AgHg2AlS4 (Ama2)

This crystal was modelled from AgCd2AlS4 (I-42m; itself a constructed crystal) by rearranging the Al and Cd atoms into a pattern of space group Ama2, then replacing Cd by Hg.

Method
The geometry is from HSE06 (VASP, 450 eV cutoff) under symmetry constraints. Values from r2SCAN (VASP) and the machine-learned potential PET-OMat-S follow a separate relaxation.

Computing times, on virtual CPUs of a shared Intel Xeon server
Method | k-points | One run
HSE06 (VASP) | 2×2×2 | 5.5 min on 8 CPUs
r2SCAN (VASP) | 4×4×4 | 3.2 min on 4 CPUs
r2SCAN+D3(BJ) (VASP) | 4×4×4 | 7.2 min on 2 CPUs
PBE0 (VASP) | 2×2×2 | 2.3 min on 12 CPUs
PET-OMat-S | n/a | under 1 s on 1 CPU
One run is the wall time to compute the 16-atom cell from scratch, at fixed geometry with those k-points, plus any analysis of its bands, orbitals and charges, which differs between methods. Semilocal runs correct the energies, forces and stresses of HSE06 (VASP) for a coarse k-mesh, and a single run's time leaves them out.

Spin-orbit coupling is left out of the properties listed below, though the crystal holds Hg. The formation energy's elemental references include the S8 molecule. The HSE06 k-mesh is coarse, which can put its gap about 0.05 eV off.

Properties
Property | HSE06 | r2SCAN | PET-OMat-S
Band gap (eV) | 1.29 | 0.70 | n/a
Formation energy (eV/atom) | −0.490 | −0.495 | −0.390
Volume per atom (Å³) | 23.96 | 23.76 | 24.48
Bulk modulus (GPa) | n/a | n/a | 44

In HSE06 the gap is direct in this ordered cell; the valence edge is mainly S p. PBE0 typically makes a semiconductor's gap 0.5 eV too wide. The hybrid PBE0 in the program VASP disagrees on the band gap, giving 1.96 eV. PBEsol in the program VASP disagrees on the band gap, giving 0.26 eV.

Stability
At 0 K, PET-OMat-S finds no imaginary vibration at the zone centre.

Structure
data_AgHg2AlS4
_symmetry_space_group_name_H-M 'Ama2'
_symmetry_Int_Tables_number 40
_cell_length_a 7.887
_cell_length_b 7.968
_cell_length_c 12.203
_cell_angle_alpha 90
_cell_angle_beta 90
_cell_angle_gamma 90
loop_
_atom_site_label
_atom_site_fract_x
_atom_site_fract_y
_atom_site_fract_z
Hg1 0.25 0.3062 0.266
S1 0.0078 0.2316 0.8854
S2 0.25 0.0152 0.0987
S3 0.25 0.0204 0.6254
Ag1 0.75 0.216 0.2428
Al1 0 0 0.9952
Hg2 0 0 0.5013